Relaxed structures: I-42d AgInS2(110) on F-43m CdS(110)

1 cell of AgInS2(110) on 2 of CdS(110), with [1-11] along [1-1-2]; the film is strained by +4.4% and −0.2% in the plane and −2.7% along its normal. The learned potential PET-MAD placed the film on the substrate, for up to three pairs of terminations. DFT then relaxed up to 6 Å on each side of the interface, with the rest of the substrate held and the rest of the film rigid, and the same atoms of each slab alone.

The interface (11 Ag, 22 Cd, 11 In and 44 S atoms), relaxed in r2SCAN+rVV10:
88
Lattice="4.1451 5.862 0 -4.1451 5.862 0 0 0 57.6" pbc="T T F"
S -2.065 7.452 7.05
S 2.08 7.452 7.05
Cd 0.007 0.443 7.699
Cd 0.007 6.305 7.699
Cd -2.067 2.965 9.147
Cd 2.078 2.965 9.147
S 0.005 4.418 9.316
S 0.005 10.28 9.316
S -2.069 7.373 11.288
S 2.076 7.373 11.288
Cd 0.003 0.048 11.382
Cd 0.003 5.91 11.382
Cd -2.073 2.931 13.392
Cd 2.073 2.931 13.392
S 0 4.396 13.392
S 0 10.258 13.392
Cd 0 0 15.465
Cd 0 5.862 15.465
S -2.073 7.327 15.465
S 2.073 7.327 15.465
Cd -2.073 2.931 17.537
Cd 2.073 2.931 17.537
S 0 4.396 17.537
S 0 10.258 17.537
Cd 0 0 19.61
Cd 0 5.862 19.61
S -2.073 7.327 19.61
S 2.073 7.327 19.61
Cd -2.073 2.931 21.682
Cd 2.073 2.931 21.682
S 0 4.396 21.682
S 0 10.258 21.682
Cd -4.14 5.861 23.747
Cd 0.008 5.871 23.735
S 2.081 7.32 23.731
S -2.067 7.33 23.761
Cd 2.076 2.976 25.793
S -0.007 4.4 25.796
Cd 2.09 8.766 25.811
S 0.028 10.259 25.826
Cd 4.099 5.91 27.846
Cd 0.091 5.846 27.873
S -2.043 7.34 27.9
S 2.077 7.348 27.865
Ag -2.057 2.97 29.887
In 1.988 2.969 29.908
S 0.028 4.394 29.914
S -0.054 10.238 29.943
In 0.028 0.038 31.938
Ag 0.066 5.904 31.928
S -2.071 7.301 31.863
S 2.155 7.332 31.983
Ag -2.041 8.822 33.917
S 0.086 10.248 33.902
In -2.025 2.958 33.956
S -0.003 4.391 33.998
S 2.07 7.319 35.931
Ag -4.097 5.904 35.972
In 0.042 5.883 35.969
S -1.98 7.329 36.005
Ag -2.025 2.971 37.984
S 0.092 4.396 37.956
In -2.028 8.815 37.992
S -0.001 10.251 38.031
In -4.103 5.883 40.011
Ag 0.048 5.904 40.015
S -2.075 7.319 39.974
S 2.165 7.329 40.048
In -2.028 2.953 42.035
Ag -2.025 8.834 42.026
S 0.092 10.258 41.998
S -0.001 4.389 42.073
S 2.07 7.319 44.016
Ag -4.097 5.904 44.057
In 0.042 5.883 44.054
S -1.98 7.329 44.09
S 0.096 4.377 46.047
Ag -2.047 2.988 46.098
In -2.01 8.793 46.084
S -0.017 10.268 46.109
S -2.051 7.218 48.01
In -0.04 0.077 48.091
S 1.995 7.238 48.116
Ag -0.04 5.535 48.35
In -1.963 3.386 49.513
Ag 1.938 3.359 49.526
S 0.043 10.302 50.04
S -0.061 4.333 50.55

The strained slab of I-42d AgInS2(110) alone (11 Ag, 11 In and 22 S atoms), relaxed in r2SCAN+rVV10:
44
Lattice="4.1451 5.862 0 -4.1451 5.862 0 0 0 34.56" pbc="T T F"
S 0.147 4.352 6.744
S 0.06 10.294 7.247
In 2.055 3.379 7.749
Ag -1.84 3.355 7.75
Ag 0.127 5.56 8.928
In -4.013 5.93 9.203
S -1.908 7.246 9.168
S 2.154 7.231 9.277
In -2.039 2.933 11.214
S -0.01 4.388 11.237
Ag -2.014 8.845 11.196
S 0.111 10.269 11.19
Ag -4.097 5.904 13.241
In 0.042 5.883 13.238
S 2.07 7.319 13.2
S -1.98 7.329 13.274
S 0.092 4.396 15.225
Ag -2.025 2.971 15.252
In -2.028 8.815 15.261
S -0.001 10.251 15.3
S -2.075 7.319 17.242
In -4.103 5.883 17.28
Ag 0.048 5.904 17.284
S 2.165 7.329 17.316
In -2.028 2.953 19.303
S -0.001 4.389 19.342
Ag -2.025 8.834 19.295
S 0.092 10.258 19.267
Ag -4.097 5.904 21.326
In 0.042 5.883 21.323
S 2.07 7.319 21.285
S -1.98 7.329 21.359
S 0.096 4.377 23.316
Ag -2.047 2.988 23.367
In -2.01 8.793 23.352
S -0.017 10.268 23.378
S -2.051 7.218 25.279
In -0.04 0.077 25.36
S 1.995 7.238 25.384
Ag -0.04 5.535 25.619
In -1.963 3.386 26.782
Ag 1.938 3.359 26.795
S 0.043 10.302 27.309
S -0.061 4.333 27.818
